Relaxed structures from a DFT study of these cases:
- an O vacancy with added Cl near the interface of amorphous Al2O3 on amorphous In3GaZn2O8
- an O vacancy near the interface of amorphous Al2O3 on amorphous In3GaZn2O8

They can include metastable forms and reference structures, such as a clean host or a free molecule. Learned potentials proposed many of the starting structures, and made any amorphous part.

A periodic cell (Al52ClGa10In30O157Zn20, charge +1), relaxed in HSE06:
270
Lattice="11 0 0 0 11 0 0 0 26.1985" pbc="T T T"
O 0.363 10.106 0.2
In 8.304 3.505 0.32
O 7.526 9.447 0.262
In 2.562 3.759 0.619
O 5.561 7.131 0.608
Zn 6.896 0.202 0.825
Zn 3.58 0.363 0.767
O 9.266 5.167 1.004
Ga 5.745 5.247 1.05
In 3.493 7.451 1.09
In 9.38 9.126 1.108
O 5.973 3.182 1.153
O 1.344 7.735 1.165
O 3.867 5.208 1.415
In 0.112 6.038 1.406
Zn 0.053 2.466 1.574
O 9.184 2.271 1.704
O 3.279 9.69 1.732
O 3.305 2.058 1.912
Zn 1.339 9.733 1.94
O 1.049 4.001 2.274
O 9.428 7.502 2.419
O 5.847 0.128 2.464
O 0.858 0.824 2.555
O 8.846 10.536 2.581
Zn 8.467 5.72 2.683
In 5.34 2.139 2.796
O 6.53 5.642 2.764
O 3.957 7.269 3.142
Ga 2.344 1.552 3.446
Zn 4.11 5.174 3.402
Ga 10.33 0.131 3.481
Zn 8.87 2.735 3.522
In 4.29 9.478 3.541
O 0.564 6.523 3.614
O 0.229 9.465 3.61
O 7.155 1.985 3.951
O 9.438 4.515 4.02
Ga 10.188 7.746 4.105
O 4.703 3.518 4.228
Zn 2.328 7.115 4.242
O 6.137 8.952 4.228
In 7.265 10.713 4.153
O 3.549 0.385 4.272
In 0.637 4.456 4.31
In 6.415 6.908 4.549
O 10.017 1.495 4.623
O 2.652 5.288 4.828
O 1.766 2.588 4.854
O 8.521 7.146 5.013
O 2.957 8.714 5.175
Zn 1.187 9.48 5.332
In 6.346 2.892 5.636
O 8.809 10.177 5.595
O 6.852 4.991 5.689
O 10.824 8.122 5.881
Zn 4.353 0.527 6.019
O 6.399 0.542 6.018
In 8.948 5.037 6.036
In 3.175 3.832 6.111
O 0.078 4.849 6.31
O 5.197 6.959 6.268
In 9.101 1.049 6.476
Zn 1.179 1.555 6.45
O 4.561 2.385 6.641
O 8.154 2.976 6.792
In 8.853 8.428 6.811
O 1.291 10.639 6.814
Zn 0.374 6.593 7.036
In 3.886 8.281 7.048
Zn 5.849 5.471 7.301
O 10.643 1.791 7.537
O 9.339 6.472 7.636
O 4.351 10.311 7.577
O 2.123 2.842 7.661
O 1.778 7.805 7.818
O 7.175 8.82 7.981
In 6.433 10.826 8.029
O 4.187 4.705 8.088
Ga 0.908 9.506 8.168
O 8.339 0.601 8.447
In 3.971 2.568 8.7
O 10.161 9.24 8.784
In 7.79 2.811 8.878
O 6.839 4.855 8.943
O 5.941 1.759 8.996
In 0.366 3.011 8.955
Zn 8.657 5.64 9.24
O 4.352 8.052 9.153
O 9.518 3.904 9.675
Zn 2.312 7.594 9.742
In 6.529 8.13 9.801
O 1.778 9.714 9.794
In 3.896 10.127 9.751
O 3.242 1.076 9.943
In 4.837 5.237 10.021
In 9.291 0.155 10.214
O 1.765 3.721 10.287
Ga 10.118 8.141 10.31
O 5.989 10.12 10.267
O 10.844 1.456 10.448
O 8.494 7.243 10.41
O 0.513 6.998 10.503
Zn 1.504 0.514 10.66
O 4.541 3.316 10.757
O 8.011 1.801 10.906
Zn 5.992 1.886 10.994
O 3.201 6.347 10.966
O 6.002 6.561 11.136
In 1.331 5.36 11.507
Ga 2.911 2.888 11.601
O 9.881 9.551 11.562
In 9.43 3.043 11.806
O 3.601 9.442 11.951
Zn 7.871 6.422 12.161
O 2.096 1.398 12.324
In 4.461 7.478 12.269
Zn 5.495 10.31 12.323
O 5.409 1.152 12.648
O 10.843 4.365 12.557
O 8.049 4.542 12.575
O 2.617 4.278 12.765
O 6.103 8.608 12.843
O 10.043 1.537 13.342
Ga 9.927 8.925 13.345
O 8.606 7.644 13.524
In 2.416 9.325 13.64
Ga 0.87 1.403 13.663
Cl 5.378 4.023 13.811
O 0.594 8.177 13.79
O 3.373 7.336 14.013
Zn 3.285 5.25 14.201
Ga 6.054 1.576 14.283
Al 0.112 4.235 14.278
Al 7.806 4.221 14.281
O 1.304 10.847 14.527
O 7.668 2.46 14.563
In 7.087 8.678 14.629
O 0.93 2.801 14.826
O 1.223 5.47 14.822
O 9.439 9.953 14.837
O 6.479 10.715 14.788
O 9.51 4.563 14.999
Al 0.747 7.111 15.219
In 9.17 1.118 15.271
O 7.282 5.602 15.38
O 3.098 9.372 15.645
O 5.612 7.669 15.929
O 5.265 1.605 16.006
O 3.965 5.803 15.994
Al 8.946 5.953 16.016
O 10.139 7.273 15.955
Al 3.654 7.66 15.985
Al 1.833 10.483 16.257
O 2.887 3.536 16.439
Al 5.729 5.828 16.382
Al 9.711 9.005 16.359
Al 6.194 0.137 16.493
O 1.929 7.103 16.488
Al 1.224 2.639 16.627
O 8.008 8.544 16.619
Al 2.215 5.22 16.68
O 10.352 2.062 16.766
O 7.906 0.412 16.895
O 2.025 1.093 16.879
O 0.282 9.703 16.936
Al 4.453 2.905 16.965
O 5.703 4.18 17.211
O 0.528 4.298 17.172
O 5.477 9.839 17.409
Al 9.772 3.568 17.529
Al 6.485 8.251 17.51
O 8.864 5.136 17.564
O 8.018 2.892 17.922
O 3.933 7.776 17.927
O 6.611 6.404 17.955
Al 7.226 4.461 18.128
O 2.586 10.223 18.198
Al 7.938 1.246 18.442
O 2.474 5.327 18.447
Al 4.098 9.426 18.417
O 4.177 2.012 18.455
Al 2.52 1.106 18.715
Al 0.821 9.612 18.681
O 1.394 2.551 18.794
Al 2.685 6.98 18.915
Al 1.077 4.381 19.111
O 6.448 0.598 19.169
O 1.312 8.014 19.215
O 10.167 3.484 19.309
O 6.784 8.542 19.26
O 10.13 9.097 19.272
O 9.331 0.889 19.452
O 0.001 5.751 19.528
O 0.794 0.195 19.577
Al 10.886 1.843 19.589
Al 7.187 6.815 19.706
O 7.46 4.776 19.888
Al 10.646 7.448 19.95
Al 5.043 1.548 19.958
Al 9.398 5.061 20.039
O 8.893 6.833 20.065
O 4.519 9.391 20.181
Al 6.365 9.987 20.332
Al 9.474 10.338 20.299
O 3.345 0.868 20.401
O 3.424 6.797 20.521
O 5.877 2.859 20.942
O 1.847 4.292 20.882
O 5.91 6.416 20.892
O 7.961 10.198 21.096
O 0.455 1.894 21.305
Al 6.088 4.667 21.323
Al 4.796 7.778 21.301
O 5.56 0.39 21.409
Al 0.945 0.182 21.493
Al 3.775 10.492 21.515
Al 2.929 5.506 21.603
O 2.071 9.83 21.582
O 9.748 4.685 21.737
O 0.12 7.449 21.661
O 10.408 10.391 21.764
O 6.144 8.803 21.973
Al 1.39 3.1 22.093
O 4.34 4.585 22.2
Al 6.43 1.73 22.269
Al 1.686 8.153 22.405
Al 0.116 5.774 22.572
O 3.613 8.27 22.594
O 8.117 2.187 22.695
Al 7.551 9.526 22.673
O 7.142 4.799 22.833
O 1.899 6.315 22.773
Al 8.716 3.921 22.94
O 2.773 2.405 22.997
O 0.671 4.067 23.313
O 3.961 10.913 23.321
O 0.999 0.415 23.459
Al 4.126 3.416 23.52
O 8.975 8.872 23.488
Al 10.448 9.973 23.458
O 7.032 0.009 23.635
O 5.565 2.383 23.688
Al 2.632 0.874 23.896
O 0.74 8.796 23.886
O 10.052 5.955 23.96
O 5.005 6.416 24.087
Al 8.37 1.266 24.235
Al 6.546 5.731 24.243
Al 4.118 7.869 24.216
Al 5.382 10.762 24.371
Al 9.274 7.383 24.477
O 9.794 0.286 24.568
O 9.294 3.457 24.571
O 7.56 7.082 24.837
O 5.36 9.06 24.819
Al 0.004 3.991 24.92
Al 0.49 0.663 25.349
O 4.001 3.393 25.297
O 2.802 8.034 25.358
O 2.314 0.714 25.573
Al 5.668 2.58 25.604
O 6.584 4.581 25.587
Al 1.004 8.432 25.648
O 7.432 1.76 25.655
O 5.167 0.744 25.835
O 0.374 2.399 25.813
Al 6.532 8.172 25.815
O 10.233 7.84 25.872
O 1.038 4.977 25.978

A periodic cell (Al52ClGa10In30O157Zn20, charge +1), relaxed in HSE06:
270
Lattice="11 0 0 0 11 0 0 0 26.1985" pbc="T T T"
O 0.333 10.058 0.206
O 7.534 9.463 0.255
In 8.258 3.51 0.394
In 2.579 3.751 0.648
O 5.544 7.172 0.63
Zn 6.922 0.224 0.802
Zn 3.604 0.336 0.764
O 9.245 5.16 1.03
Ga 5.745 5.286 1.05
In 3.472 7.452 1.089
O 1.318 7.703 1.147
In 9.38 9.091 1.083
O 5.994 3.189 1.155
O 3.872 5.213 1.418
In 0.102 6.004 1.412
Zn 0.065 2.421 1.605
O 9.196 2.25 1.718
O 3.273 9.671 1.74
O 3.312 2.035 1.914
Zn 1.336 9.703 1.94
O 1.053 3.978 2.276
O 5.865 0.125 2.444
O 9.447 7.487 2.411
O 0.87 0.789 2.567
O 8.86 10.499 2.585
Zn 8.467 5.72 2.719
In 5.356 2.128 2.789
O 6.526 5.65 2.771
O 3.936 7.259 3.144
Zn 4.13 5.171 3.411
Ga 10.336 0.092 3.491
Ga 2.359 1.522 3.454
Zn 8.888 2.706 3.543
O 0.566 6.497 3.618
O 0.244 9.434 3.62
In 4.284 9.446 3.552
O 7.165 1.965 3.956
O 9.445 4.492 4.03
Ga 10.197 7.73 4.109
In 7.271 10.693 4.146
O 4.718 3.505 4.219
O 6.139 8.937 4.221
O 3.558 0.356 4.28
In 0.647 4.434 4.318
Zn 2.324 7.094 4.261
O 10.029 1.46 4.631
In 6.426 6.901 4.572
O 2.662 5.266 4.832
O 1.775 2.565 4.855
O 8.533 7.126 5.01
O 2.962 8.691 5.196
Zn 1.194 9.459 5.345
In 6.35 2.877 5.633
O 8.812 10.148 5.602
O 6.859 4.978 5.698
O 10.833 8.095 5.889
Zn 4.366 0.503 6.027
O 6.405 0.511 6.022
In 8.957 5.009 6.048
In 3.175 3.817 6.123
O 0.091 4.824 6.317
O 5.198 6.944 6.278
In 9.104 1.02 6.485
Zn 1.179 1.536 6.454
O 4.567 2.368 6.634
O 8.152 2.951 6.793
In 8.866 8.406 6.834
O 1.272 10.621 6.823
Zn 0.381 6.567 7.048
In 3.886 8.261 7.073
Zn 5.851 5.454 7.312
O 10.639 1.806 7.525
O 9.341 6.438 7.64
O 4.345 10.299 7.599
O 2.134 2.812 7.668
O 1.784 7.771 7.834
O 7.172 8.782 7.996
In 6.439 10.79 8.035
O 4.188 4.688 8.094
Ga 0.906 9.467 8.166
O 8.346 0.573 8.457
In 3.988 2.543 8.693
O 10.163 9.176 8.768
In 7.788 2.791 8.879
O 5.947 1.724 8.992
In 0.368 2.997 8.961
O 6.836 4.834 8.954
O 4.345 8.03 9.169
Zn 8.651 5.623 9.25
O 9.511 3.885 9.682
Zn 2.309 7.569 9.773
In 6.512 8.106 9.827
O 1.774 9.695 9.789
In 3.892 10.115 9.779
O 3.226 1.085 9.977
In 4.832 5.217 10.038
In 9.264 0.145 10.243
O 1.755 3.703 10.298
Ga 10.124 8.105 10.315
O 5.999 10.108 10.267
O 10.83 1.438 10.446
O 8.489 7.22 10.42
O 0.522 6.966 10.539
Zn 1.468 0.461 10.656
O 4.553 3.285 10.738
O 8.005 1.797 10.918
Zn 5.993 1.862 10.996
O 3.204 6.318 10.998
O 5.985 6.539 11.169
Ga 2.908 2.786 11.54
O 9.865 9.537 11.549
In 1.384 5.328 11.572
In 9.433 3.05 11.802
O 3.619 9.429 11.929
Zn 7.86 6.413 12.173
O 2.079 1.318 12.322
Zn 5.49 10.273 12.317
In 4.434 7.418 12.358
O 10.847 4.367 12.574
O 8.072 4.537 12.603
O 5.417 1.119 12.653
O 2.662 4.148 12.761
O 6.099 8.577 12.855
O 10.037 1.546 13.346
Ga 9.928 8.915 13.336
O 8.61 7.633 13.529
In 2.443 9.393 13.647
Ga 0.857 1.399 13.656
Cl 5.435 4 13.739
O 0.603 8.209 13.745
O 3.314 7.477 14.046
Ga 6.081 1.55 14.279
Al 0.096 4.241 14.295
Al 7.826 4.213 14.308
Zn 3.264 4.544 14.472
O 7.681 2.451 14.579
In 7.096 8.677 14.629
O 1.29 10.866 14.555
O 0.955 2.812 14.81
O 1.241 5.457 14.8
O 9.438 9.948 14.831
O 6.503 10.714 14.808
O 9.512 4.557 15.046
Al 0.797 7.12 15.142
In 9.175 1.099 15.273
O 7.284 5.605 15.382
O 3.123 9.431 15.687
O 3.962 5.812 15.938
O 10.183 7.28 15.909
Al 3.642 7.673 15.916
O 5.619 7.682 15.923
O 5.278 1.612 16.007
Al 8.947 6.002 16.015
O 2.934 3.573 16.325
Al 9.742 8.997 16.346
Al 1.844 10.511 16.276
Al 5.713 5.852 16.367
Al 6.21 0.146 16.513
O 1.919 7.131 16.469
Al 1.208 2.644 16.616
O 8.04 8.499 16.617
O 10.364 2.082 16.745
Al 2.19 5.29 16.672
O 7.927 0.414 16.904
O 2.059 1.133 16.877
O 0.286 9.735 16.944
Al 4.483 2.911 16.97
O 0.558 4.313 17.139
O 5.705 4.199 17.191
O 5.495 9.84 17.412
Al 9.773 3.6 17.485
Al 6.495 8.252 17.505
O 8.88 5.179 17.569
O 8.024 2.926 17.881
O 3.929 7.775 17.913
O 6.604 6.409 17.951
Al 7.228 4.499 18.11
O 2.588 10.256 18.21
Al 7.943 1.286 18.432
O 2.485 5.335 18.43
Al 4.091 9.427 18.385
O 4.173 2.067 18.467
Al 2.528 1.133 18.724
Al 0.826 9.635 18.685
O 1.404 2.579 18.779
Al 2.69 6.992 18.915
O 6.439 0.643 19.131
Al 1.08 4.401 19.106
O 1.319 8.035 19.213
O 10.182 3.508 19.261
O 6.785 8.551 19.255
O 10.134 9.12 19.269
O 9.332 0.924 19.444
O 0.009 5.782 19.484
O 0.792 0.223 19.572
Al 10.889 1.871 19.58
Al 7.184 6.826 19.708
O 7.459 4.796 19.873
Al 10.643 7.469 19.933
Al 5.054 1.59 19.971
Al 9.401 5.08 19.983
O 8.895 6.849 20.045
O 4.51 9.409 20.16
Al 6.353 10.009 20.306
Al 9.47 10.367 20.284
O 3.341 0.91 20.402
O 3.412 6.806 20.527
O 1.831 4.319 20.893
O 5.905 6.432 20.895
O 5.893 2.878 20.97
O 7.951 10.228 21.065
O 0.456 1.917 21.296
Al 6.104 4.679 21.337
Al 4.79 7.799 21.293
O 5.565 0.416 21.377
Al 0.942 0.203 21.492
Al 3.78 10.526 21.49
Al 2.918 5.527 21.624
O 0.105 7.468 21.65
O 2.072 9.85 21.57
O 9.796 4.675 21.657
O 10.399 10.417 21.753
O 6.129 8.837 21.965
Al 1.369 3.124 22.102
O 4.332 4.608 22.217
Al 6.483 1.726 22.305
Al 1.672 8.171 22.393
Al 0.072 5.783 22.535
O 3.594 8.265 22.591
O 8.144 2.31 22.699
Al 7.526 9.598 22.657
O 7.149 4.87 22.846
O 1.851 6.319 22.783
O 2.748 2.437 23.025
Al 8.788 4.11 22.996
O 0.614 4.067 23.333
O 3.969 10.94 23.292
O 1.002 0.431 23.445
Al 10.412 9.991 23.443
Al 4.125 3.429 23.527
O 8.937 8.906 23.474
O 7.01 0.099 23.57
O 5.565 2.409 23.695
O 9.792 5.898 23.794
Al 2.635 0.877 23.887
O 0.713 8.813 23.87
O 4.964 6.433 24.127
Al 4.103 7.903 24.218
Al 8.512 1.497 24.257
Al 6.514 5.766 24.253
Al 5.393 10.806 24.344
Al 9.205 7.389 24.426
O 9.807 0.32 24.563
O 9.322 3.362 24.608
O 7.512 7.122 24.847
O 5.345 9.102 24.814
Al 0.055 3.836 24.962
Al 0.513 0.594 25.349
O 3.996 3.392 25.31
O 2.779 8.044 25.354
O 2.331 0.614 25.558
Al 5.671 2.585 25.598
O 6.582 4.619 25.6
Al 0.98 8.405 25.627
O 7.442 1.788 25.655
O 5.175 0.76 25.829
O 0.433 2.314 25.85
O 10.219 7.781 25.806
Al 6.503 8.213 25.823
O 1.008 4.922 25.978
